Relaxed structures: amorphous Fe68B16Nb16

A learned potential made each cell by melting and quenching, and DFT then relaxed it at 0 K.

A cell of the glass, with its volume free (16 B, 68 Fe and 16 Nb atoms), relaxed in r2SCAN:
100
Lattice="10.6073 0 0 0 10.6073 0 0 0 10.6073" pbc="T T T"
Fe 5.326 1.361 0.087
Fe 4.836 8.137 0.076
Fe 9.624 0.748 0.224
Fe 2.089 8.588 0.174
B 7.87 6.724 0.311
Fe 9.754 7.267 0.597
B 0.067 9.422 0.691
Fe 4.377 3.532 0.853
Fe 0.509 2.433 1.051
B 5.343 10.02 1.197
Fe 1.784 0.153 1.28
Nb 7.519 0.442 1.298
Nb 3.658 6.47 1.383
B 2.724 2.169 1.497
Nb 2.013 4.412 1.724
Fe 10.218 5.093 1.666
Fe 8.847 2.943 1.806
Nb 6.941 8.257 1.782
B 9.387 8.981 1.823
Fe 7.706 5.446 1.92
Fe 6.227 2.616 2.134
Nb 1.066 7.636 2.275
Fe 3.782 8.994 2.261
Fe 4.072 0.843 2.408
B 5.832 6.442 2.406
Nb 10.236 0.46 2.728
Fe 5.305 4.707 3.132
Fe 1.661 1.974 3.201
Fe 3.673 3.089 3.282
Fe 9.27 7.106 3.326
Fe 6.009 10.357 3.293
B 9.076 4.962 3.428
Fe 7.834 1.332 3.708
Fe 8.342 9.462 3.676
Fe 2.099 10.281 3.664
Fe 7.525 3.727 3.8
Fe 0.433 5.358 3.932
Fe 2.863 5.596 3.992
Fe 9.953 3.007 4.1
Fe 7.138 6.385 4.182
Fe 4.806 7.266 4.161
Fe 0.07 8.864 4.198
Fe 5.609 2.219 4.442
Fe 2.543 7.929 4.434
Fe 4.207 9.907 4.735
Fe 1.847 3.586 5.21
Fe 9.383 0.562 5.25
Fe 0.948 1.34 5.275
Fe 4.165 4.175 5.433
Fe 3.414 1.513 5.484
Fe 8.843 4.852 5.546
Nb 6.692 8.724 5.508
Fe 6.399 4.592 5.653
B 0.179 4.53 5.939
Fe 7.856 2.264 6.021
Nb 0.579 6.819 5.996
Fe 5.987 0.42 6.095
Fe 9.325 8.906 6.068
B 5.466 6.712 6.158
Nb 1.413 9.698 6.17
Fe 3.33 6.2 6.536
Fe 10.103 2.8 6.647
Fe 7.54 6.49 6.739
Fe 4.146 8.609 6.727
B 8.056 10.6 6.664
Fe 5.591 2.662 6.871
B 9.254 7.406 7.32
B 2.177 7.837 7.313
Fe 1.541 1.532 7.543
Fe 3.434 3.135 7.485
Fe 9.896 0.27 7.746
Fe 1.452 4.185 7.699
Fe 5.154 5.19 7.717
B 5.837 9.707 7.711
Fe 7.904 9.002 8.024
Fe 4.433 0.751 8.128
Nb 7.515 4.12 8.096
Nb 10.042 5.417 8.144
B 1.704 6.312 8.139
Fe 5.81 7.578 8.197
Fe 2.537 9.802 8.331
Nb 7.219 1.138 8.589
Nb 0.26 8.246 8.752
B 4.498 9.211 8.783
Fe 8.229 6.831 8.993
Fe 3.314 7.411 9.027
Nb 9.864 2.51 9.163
Fe 5.193 3.21 9.21
Fe 3.19 4.966 9.42
Fe 0.851 0.092 9.653
Nb 2.595 2.251 9.833
Fe 6.208 9.817 9.832
B 6.884 7.875 10.036
Fe 0.716 4.176 10.097
Fe 8.721 9.269 10.207
Fe 8.772 4.862 10.396
Fe 1.28 6.343 10.357
Nb 5.915 5.609 10.528
Fe 3.69 10.299 10.481
Fe 7.211 3.028 10.58

A cell of the glass, with its volume free (16 B, 68 Fe and 16 Nb atoms), relaxed in r2SCAN:
100
Lattice="10.5719 0 0 0 10.5719 0 0 0 10.5719" pbc="T T T"
Fe 2.61 0.773 0.169
Fe 2.982 6.416 0.244
Fe 0.063 0.038 0.252
Fe 2.865 3.828 0.292
Fe 0.564 5.035 0.314
Fe 3.16 8.938 0.314
Fe 5.468 4.179 0.442
B 5.059 6.281 0.454
Nb 0.66 7.939 0.646
Nb 8.233 4.359 0.664
Fe 0.973 2.34 0.805
Fe 7.871 8.148 0.834
Nb 8.748 1.242 1.221
Fe 5.278 8.1 1.347
Fe 9.43 6.492 1.622
Fe 6.386 1.976 1.674
Fe 6.642 6.051 2.004
B 2.347 1.43 2.106
Fe 4.114 2.613 2.114
Fe 9.565 9.448 2.109
Nb 4.365 10.503 2.102
Fe 1.638 9.98 2.249
Fe 10.178 3.696 2.267
Fe 2.842 7.828 2.349
Nb 4.02 5.377 2.513
Fe 1.34 5.685 2.505
Fe 6.945 10.217 2.52
Fe 0.241 1.221 2.78
Fe 1.905 3.324 3.103
Fe 6.342 3.902 3.13
Fe 8.769 5.237 3.387
Nb 7.731 7.932 3.445
Fe 8.348 2.552 3.548
Fe 4.994 7.516 3.667
Nb 0.321 7.842 3.738
Fe 5.831 1.507 4.035
Fe 2.763 1.227 4.115
Fe 3.031 9.404 4.229
Nb 8.62 0.002 4.445
Fe 4.217 3.37 4.415
B 2.58 4.845 4.362
Fe 0.681 10.255 4.482
Fe 2.461 6.863 4.56
Fe 5.668 9.615 4.55
Fe 6.727 5.797 4.673
Fe 0.11 2.211 4.84
Fe 0.44 4.943 4.936
Fe 4.491 5.691 5.268
Fe 9.111 6.508 5.376
B 3.964 7.987 5.422
Fe 8.667 4.051 5.454
Fe 6.348 3.38 5.749
Fe 2.25 3.238 5.802
Fe 7.588 8.311 6.022
Fe 9.894 8.613 6.005
B 2.368 5.35 6.072
Fe 8.378 1.861 6.224
Fe 6.505 0.51 6.303
Fe 4.333 1.662 6.293
Fe 2.011 0.896 6.447
Nb 1.856 8.89 6.402
Fe 10.285 0.332 6.617
Fe 5.578 7.599 6.608
Fe 4.406 9.697 6.626
B 8.329 10.043 6.818
B 9.462 5.227 6.926
Fe 4.156 4.154 6.985
Fe 0.677 6.553 6.958
Fe 3.46 6.832 7.147
Nb 0.132 2.956 7.254
Nb 7.096 5.747 7.402
B 9.133 7.011 7.417
B 6.691 9.653 7.729
Fe 8.216 3.557 8.044
Fe 5.771 2.99 8.172
Fe 5.372 0.603 8.407
Fe 2.899 2.3 8.373
Nb 2.202 4.949 8.482
Nb 10.404 8.887 8.508
Fe 3.102 10.306 8.549
Fe 7.865 8.363 8.636
Nb 8.593 0.726 8.71
Fe 10.138 4.883 8.766
Fe 0.896 1.008 8.852
Fe 2.303 7.816 8.892
Fe 4.724 5.588 9.053
Nb 5.089 8.25 9.132
B 4.166 3.646 9.244
B 6.722 4.455 9.33
B 0.702 6.595 9.267
B 1.127 3.201 9.483
Fe 9.182 6.742 9.742
B 1.593 9.68 9.808
Fe 9.748 2.753 9.927
Fe 7.131 2.406 9.991
Fe 6.86 6.386 10.13
B 4.421 10.38 10.179
B 8.961 9.518 10.307
Fe 4.679 1.876 10.366
Nb 6.655 10.29 10.506

A cell of the glass, with its volume free (16 B, 68 Fe and 16 Nb atoms), relaxed in r2SCAN:
100
Lattice="10.5713 0 0 0 10.5713 0 0 0 10.5713" pbc="T T T"
Fe 1.148 5.632 0.097
Fe 3.338 4.302 0.195
Fe 1.845 8.827 0.42
B 8.48 7.999 0.457
Fe 5.517 3.104 0.574
Fe 4.521 0.118 0.731
Nb 7.648 1.879 0.706
Fe 9.513 3.66 0.733
Nb 9.805 10.03 0.664
Fe 8.972 6.025 0.815
Fe 6.99 9.713 0.84
Fe 1.282 3.005 1.054
Fe 7.119 4.454 1.748
Fe 6.688 7.147 1.69
Fe 2.488 6.533 1.824
Fe 4.684 5.15 1.907
Fe 10.445 1.385 2.039
Nb 3.655 2.263 1.971
Nb 4.193 8.475 1.969
B 5.877 0.852 2.148
Nb 0.167 7.592 2.058
Fe 1.933 10.489 2.208
Fe 0.298 4.985 2.317
Fe 8.515 8.416 2.562
Fe 8.18 0.479 2.686
Fe 2.437 4.34 2.75
Fe 9.066 2.995 2.918
Fe 6.331 9.607 3.305
Fe 4.138 0.232 3.446
Nb 8.612 5.595 3.433
Nb 6.322 2.789 3.552
B 5.541 7.588 3.638
B 4.305 4.283 3.729
Fe 6.061 5.614 3.728
B 1.567 6.251 3.685
Fe 10.284 9.904 3.735
Fe 1.939 8.397 3.815
Fe 3.745 6.482 3.855
Nb 1.154 2.44 4.219
B 8.308 9.552 4.19
Fe 1.929 0.048 4.631
Fe 7.361 7.74 4.593
B 2.759 4.654 4.715
Fe 0.519 4.83 4.732
Fe 10.31 7.222 4.843
Fe 8.135 0.897 5.007
Nb 3.787 2.392 5.044
Fe 4.295 8.81 4.957
Nb 9.072 3.162 5.327
Fe 5.633 0.539 5.364
B 7.087 9.687 5.41
B 3.646 0.099 5.608
B 0.607 9.079 5.6
Fe 4.657 4.689 5.742
Fe 7.168 5 5.664
B 9.262 5.411 5.668
Fe 5.349 6.855 5.811
Fe 0.027 0.693 5.977
Nb 2.345 6.748 5.958
Fe 9.082 9.342 6.167
Fe 6.482 2.772 6.284
Fe 2.251 3.98 6.565
Fe 8.328 6.932 6.618
Fe 2.351 9.278 6.662
Fe 0.205 5.305 7.041
Fe 6.443 8.572 6.989
Fe 7.046 0.34 7.226
Fe 0.391 2.747 7.236
Nb 2.558 1.229 7.371
Fe 8.872 1.697 7.406
Fe 0.013 7.816 7.352
Fe 4.606 10.061 7.388
B 5.216 1.453 7.5
Fe 4.362 3.322 7.632
Fe 8.471 4.254 7.586
Fe 4.175 7.734 7.769
Nb 6.26 5.749 8.007
Nb 0.271 10.225 8.349
Nb 3.109 5.45 8.451
Fe 6.611 2.591 8.707
B 0.612 6.295 8.746
Fe 1.977 7.815 8.758
Nb 8.209 8.764 8.819
Fe 9.046 6.319 8.904
Fe 1.92 3.191 9.135
Fe 10.318 4.307 9.23
Fe 5.941 0.181 9.336
B 8.691 2.841 9.262
Fe 3.363 9.703 9.339
Fe 8.363 0.63 9.36
B 5.116 4.095 9.369
Fe 4.125 1.899 9.528
Fe 5.658 8.316 9.737
Fe 10.405 1.775 9.834
Fe 7.554 4.488 9.955
Fe 10.481 7.824 9.974
B 7.354 6.861 10.124
Fe 3.612 7.127 10.416
Fe 1.975 0.856 10.493
Fe 5.544 5.806 10.456

A cell of the glass, with its volume free (16 B, 68 Fe and 16 Nb atoms), relaxed in r2SCAN:
100
Lattice="10.5617 0 0 0 10.5617 0 0 0 10.5617" pbc="T T T"
Fe 0.372 4.203 0.003
Nb 5.459 0.589 0.212
Fe 8.169 1.118 0.311
Fe 9.148 6.321 0.287
Nb 8.252 8.951 0.282
Fe 1.673 6.619 0.363
B 4.319 3.222 0.566
Nb 8.556 3.645 0.576
Fe 6.43 6.853 0.783
Nb 0.325 1.815 1.09
Fe 2.921 0.145 1.237
Fe 4.188 5.85 1.3
Fe 6.27 2.601 1.363
Fe 2.356 3.997 1.36
Fe 5.347 8.729 1.524
B 0.541 5.439 1.632
Fe 0.618 9.65 1.634
B 9.284 0.182 1.722
B 4.217 1.925 1.851
Fe 10.442 7.434 2.121
Nb 2.858 8.229 2.198
Fe 7.12 0.15 2.357
Fe 6.831 4.751 2.514
Fe 9.255 5.284 2.612
Fe 2.351 1.89 2.739
Fe 8.517 2.301 2.669
Fe 4.435 3.95 2.746
Fe 7.763 7.283 2.657
Fe 0.456 3.667 2.813
Fe 2.274 5.813 2.813
Fe 4.741 0.092 3.013
Fe 5.247 6.72 3.319
B 6.332 8.894 3.346
Fe 8.836 9.389 3.314
B 2.431 3.806 3.55
Fe 6.13 2.184 3.686
Nb 0.014 0.874 3.807
Fe 2.51 10.354 3.95
Fe 0.718 8.76 4.105
B 7.622 3.371 4.372
Fe 9.456 7.351 4.502
Fe 0.624 5.5 4.624
Fe 4.438 8.695 4.618
Fe 9.653 3.481 4.682
Fe 8.138 5.424 4.659
Fe 2.554 7.147 4.722
Nb 3.878 2.059 4.805
Fe 8.201 1.399 4.871
Fe 3.4 4.946 4.875
Fe 6.919 7.743 5.036
Fe 1.407 2.866 5.143
Nb 5.8 4.635 5.148
Nb 6.364 10.335 5.212
B 4.687 6.822 5.472
B 2.383 9.019 5.571
Fe 9.24 9.708 5.753
Fe 1.128 10.539 6.063
Fe 10.076 1.53 6.38
Fe 6.096 2.203 6.419
B 8.691 7.708 6.403
Fe 3.823 10.295 6.402
Fe 9.619 5.745 6.556
Fe 8.239 3.365 6.659
Nb 0.535 7.851 6.725
Fe 4.019 3.63 6.881
Fe 7.291 6.188 6.859
Fe 3.28 7.71 6.931
Fe 0.049 3.757 6.964
Nb 2.005 5.295 6.978
Fe 5.545 8.216 7.033
B 4.271 1.566 7.194
Fe 7.999 0.846 7.277
Fe 4.732 5.835 7.328
Nb 2.055 2.003 7.683
Fe 7.628 9.009 7.704
Fe 5.74 0.238 7.919
Fe 6.284 4.232 7.872
Fe 2.026 9.423 7.993
B 4.189 9.177 8.218
Fe 9.821 9.989 8.341
Fe 9.094 7.336 8.512
B 1.054 3.834 8.713
Fe 8.607 4.757 8.738
B 1.916 7.204 8.712
Fe 4.771 2.57 8.943
Fe 0.339 5.836 8.865
Fe 3.602 0.379 9.044
Nb 9.871 2.111 8.958
Fe 6.846 6.819 9.009
Fe 7.209 2.307 9.059
B 7.355 0.024 9.235
Nb 3.117 4.559 9.5
Nb 4.249 7.074 9.522
Fe 5.853 8.985 9.577
Fe 1.238 0.269 9.744
Fe 0.341 8.374 9.816
Fe 2.786 8.89 10.212
Nb 6.028 4.641 10.317
Fe 2.709 2.088 10.438
B 9.931 10.518 10.554
